Relaxed structures: I41md TaAs(101) on Fm-3m Au(111)

3 cells of TaAs(101) on 8 of Au(111), with [13-1] along [2-31]; the film is strained by −2.3% and −4.4% in the plane and +2.6% along its normal. The learned potential PET-MAD placed the film on the substrate, for up to three pairs of terminations. DFT then relaxed up to 6 Å on each side of the interface, with the rest of the substrate held and the rest of the film rigid, and the same atoms of each slab alone.

The interface (24 As, 40 Au and 24 Ta atoms), relaxed in r2SCAN+rVV10:
88
Lattice="-1.4537 7.5535 0 -7.2684 -2.5178 0 0 0 38.4" pbc="T T F"
Au -7.267 -0.842 6.965
Au -4.359 -0.842 6.965
Au -5.813 1.676 6.965
Au -2.906 1.676 6.965
Au -7.267 4.194 6.965
Au -4.359 4.194 6.965
Au -1.452 4.194 6.965
Au -2.906 6.712 6.965
Au -5.814 -0.004 9.393
Au -2.907 -0.004 9.393
Au -7.268 2.514 9.393
Au -4.361 2.514 9.393
Au -1.454 2.514 9.393
Au -5.814 5.032 9.393
Au -2.907 5.032 9.393
Au -1.453 7.55 9.393
Au -5.815 -1.679 11.764
Au -7.268 0.839 11.764
Au -4.361 0.839 11.764
Au -1.454 0.839 11.764
Au -5.815 3.357 11.764
Au -2.907 3.357 11.764
Au -4.361 5.875 11.764
Au -1.454 5.875 11.764
Au -4.257 -0.842 14.05
Au -5.759 1.664 14.04
Au -7.204 -0.866 14.144
Au -4.319 4.114 14.107
Au -1.5 4.136 14.058
Au -7.28 4.206 14.061
Au -2.87 6.816 14.148
Au -2.925 1.643 14.445
Au -7.282 2.462 16.258
Au -5.829 4.982 16.292
Au -5.47 0.042 16.364
Au -2.994 5.244 16.373
Au -1.186 2.523 16.468
Au -2.687 0.362 17.151
Au -4.822 2.543 17.47
Au -8.468 4.627 17.457
As -6.973 -0.374 18.617
As -2.624 3.814 18.58
As -5.547 5.458 18.7
Ta -7.448 2.181 19.042
Ta -4.597 0.38 19.193
Ta -3.154 6.254 19.192
Ta -1.863 1.777 19.947
Ta -4.738 3.475 20.072
Ta -7.668 5.159 20.065
As -2.997 -0.198 21.124
As -5.939 1.492 21.097
As -1.521 5.648 21.096
As -7.503 -1.236 21.94
As -3.095 2.935 21.944
As -6.018 4.642 21.979
Ta -5.132 -0.495 22.558
Ta -0.753 3.688 22.579
Ta -3.642 5.359 22.559
Ta -2.341 0.938 23.369
Ta -5.241 2.62 23.362
Ta -8.158 4.303 23.361
As -3.488 -1.049 24.532
As -6.395 0.63 24.532
As -2.034 4.826 24.532
As -0.693 0.436 25.319
As -3.6 2.115 25.319
As -6.508 3.793 25.319
Ta -5.601 -1.351 25.956
Ta -1.24 2.845 25.956
Ta -4.147 4.524 25.956
Ta -2.815 0.115 26.751
Ta -5.723 1.794 26.751
Ta -1.362 5.99 26.751
As -6.876 -0.204 27.875
As -2.515 3.992 27.875
As -5.422 5.67 27.875
As -1.169 -0.395 28.751
As -4.077 1.283 28.751
As -6.984 2.962 28.751
Ta -1.69 2.063 29.389
Ta -4.598 3.741 29.389
Ta -7.505 5.42 29.389
Ta -3.365 -0.845 30.052
Ta -6.272 0.834 30.052
Ta -1.911 5.03 30.052
As -7.333 -0.977 31.407
As -2.972 3.219 31.407
As -5.879 4.898 31.407

The strained slab of I41md TaAs(101) alone (24 As and 24 Ta atoms), relaxed in r2SCAN+rVV10:
48
Lattice="-1.4537 7.5535 0 -7.2684 -2.5178 0 0 0 25.92" pbc="T T F"
As -6.995 -0.451 6.462
As -2.631 3.744 6.464
As -5.54 5.421 6.458
Ta -4.651 0.246 7.297
Ta -7.555 1.933 7.294
Ta -3.198 6.125 7.296
Ta -1.833 1.772 7.962
Ta -4.74 3.451 7.962
Ta -7.647 5.13 7.962
As -2.973 -0.203 9.142
As -5.881 1.476 9.142
As -1.519 5.672 9.141
As -7.461 -1.262 9.915
As -3.1 2.934 9.915
As -6.007 4.613 9.915
Ta -5.1 -0.53 10.564
Ta -0.739 3.667 10.564
Ta -3.646 5.345 10.564
Ta -2.315 0.937 11.365
Ta -5.223 2.615 11.365
Ta -8.13 4.294 11.365
As -3.465 -1.055 12.533
As -6.372 0.624 12.533
As -2.011 4.82 12.533
As -0.67 0.43 13.32
As -3.577 2.108 13.32
As -6.485 3.787 13.32
Ta -5.578 -1.357 13.957
Ta -1.217 2.839 13.957
Ta -4.124 4.518 13.957
Ta -2.792 0.109 14.752
Ta -5.7 1.788 14.752
Ta -1.339 5.984 14.752
As -6.853 -0.211 15.876
As -2.492 3.986 15.876
As -5.399 5.664 15.876
As -4.054 1.277 16.752
As -6.961 2.956 16.752
As -2.6 7.152 16.752
Ta -1.667 2.057 17.39
Ta -4.575 3.735 17.39
Ta -7.482 5.414 17.39
Ta -3.342 -0.851 18.052
Ta -6.249 0.827 18.052
Ta -1.888 5.024 18.052
As -7.31 -0.983 19.407
As -2.949 3.213 19.407
As -5.856 4.892 19.407

The interface (24 As, 40 Au and 24 Ta atoms), relaxed in r2SCAN+rVV10:
88
Lattice="-1.4537 7.5535 0 -7.2684 -2.5178 0 0 0 38.4" pbc="T T F"
Au -7.267 -0.842 7.269
Au -4.359 -0.842 7.269
Au -5.813 1.676 7.269
Au -2.906 1.676 7.269
Au -7.267 4.194 7.269
Au -4.359 4.194 7.269
Au -1.452 4.194 7.269
Au -2.906 6.712 7.269
Au -5.814 -0.004 9.697
Au -2.907 -0.004 9.697
Au -7.268 2.514 9.697
Au -4.361 2.514 9.697
Au -1.454 2.514 9.697
Au -5.814 5.032 9.697
Au -2.907 5.032 9.697
Au -1.453 7.55 9.697
Au -5.815 -1.679 12.068
Au -7.268 0.839 12.068
Au -4.361 0.839 12.068
Au -1.454 0.839 12.068
Au -5.815 3.357 12.068
Au -2.907 3.357 12.068
Au -4.361 5.875 12.068
Au -1.454 5.875 12.068
Au -4.361 4.234 14.343
Au -7.151 -0.888 14.399
Au -4.308 -0.765 14.394
Au -5.837 1.681 14.418
Au -2.866 1.663 14.38
Au -7.297 4.131 14.421
Au -1.45 4.198 14.384
Au -2.872 6.759 14.503
Au -4.349 2.542 16.625
Au -1.347 2.518 16.579
Au -5.864 5.109 16.581
Au -2.925 5.021 16.781
Au -5.718 0.174 16.879
Au -2.874 -0.035 16.977
Au -7.331 2.557 16.956
Au -1.496 7.504 17.025
As -0.935 1.876 18.925
As -3.817 3.516 18.881
As -6.683 5.194 18.917
As -5.454 0.689 19.57
As -1.019 4.924 19.587
As -4.001 6.647 19.59
Ta -3.07 1.491 20.317
Ta -5.949 3.154 20.315
Ta -1.593 7.372 20.301
Ta -4.633 -1.221 21.106
Ta -7.518 0.446 21.108
Ta -3.157 4.663 21.051
As -1.404 0.984 22.247
As -4.304 2.679 22.249
As -7.221 4.342 22.247
As -1.53 4.136 23.049
As -4.43 5.81 23.048
As -5.885 -0.059 23.068
Ta -3.523 0.67 23.686
Ta -6.433 2.35 23.686
Ta -2.072 6.543 23.685
Ta -0.747 2.129 24.489
Ta -3.654 3.807 24.489
Ta -6.561 5.486 24.489
As -1.889 0.142 25.649
As -4.796 1.821 25.649
As -7.703 3.5 25.649
As -6.399 -0.952 26.447
As -2.038 3.244 26.447
As -4.945 4.923 26.447
Ta -4.022 -0.195 27.018
Ta -6.93 1.484 27.018
Ta -2.569 5.68 27.018
Ta -1.238 1.272 27.922
Ta -4.145 2.951 27.922
Ta -7.052 4.629 27.922
As -2.42 -0.78 28.896
As -5.328 0.899 28.896
As -8.235 2.578 28.896
As -6.877 -1.78 29.993
As -2.516 2.416 29.993
As -5.424 4.095 29.993
Ta -4.436 -0.912 30.45
Ta -7.343 0.767 30.45
Ta -2.982 4.963 30.45
Ta -1.905 0.125 31.106
Ta -4.812 1.804 31.106
Ta -7.719 3.482 31.106

The strained slab of I41md TaAs(101) alone (24 As and 24 Ta atoms), relaxed in r2SCAN+rVV10:
48
Lattice="-1.4537 7.5535 0 -7.2684 -2.5178 0 0 0 25.6" pbc="T T F"
As -0.839 1.963 6.658
As -3.747 3.641 6.658
As -6.654 5.32 6.658
As -5.391 0.797 7.408
As -1.029 4.993 7.408
As -3.937 6.672 7.408
Ta -3.002 1.577 8.147
Ta -5.909 3.255 8.147
Ta -1.548 7.452 8.147
Ta -4.593 -1.179 8.919
Ta -7.5 0.5 8.919
Ta -3.139 4.696 8.919
As -1.373 1.041 10.085
As -4.28 2.72 10.085
As -7.188 4.398 10.085
As -5.851 -0.001 10.883
As -1.49 4.195 10.883
As -4.398 5.874 10.883
Ta -3.492 0.728 11.536
Ta -6.399 2.406 11.536
Ta -2.038 6.603 11.536
Ta -0.706 2.199 12.333
Ta -3.614 3.877 12.333
Ta -6.521 5.556 12.333
As -1.848 0.213 13.493
As -4.756 1.891 13.493
As -7.663 3.57 13.493
As -6.359 -0.882 14.291
As -1.998 3.314 14.291
As -4.905 4.993 14.291
Ta -3.982 -0.125 14.863
Ta -6.889 1.554 14.863
Ta -2.528 5.75 14.863
Ta -1.197 1.342 15.766
Ta -4.105 3.021 15.766
Ta -7.012 4.7 15.766
As -2.38 -0.709 16.741
As -5.287 0.969 16.741
As -8.195 2.648 16.741
As -6.837 -1.71 17.837
As -2.476 2.486 17.837
As -5.383 4.165 17.837
Ta -4.395 -0.842 18.295
Ta -7.303 0.837 18.295
Ta -2.942 5.033 18.295
Ta -1.864 0.196 18.951
Ta -4.771 1.874 18.951
Ta -7.679 3.553 18.951
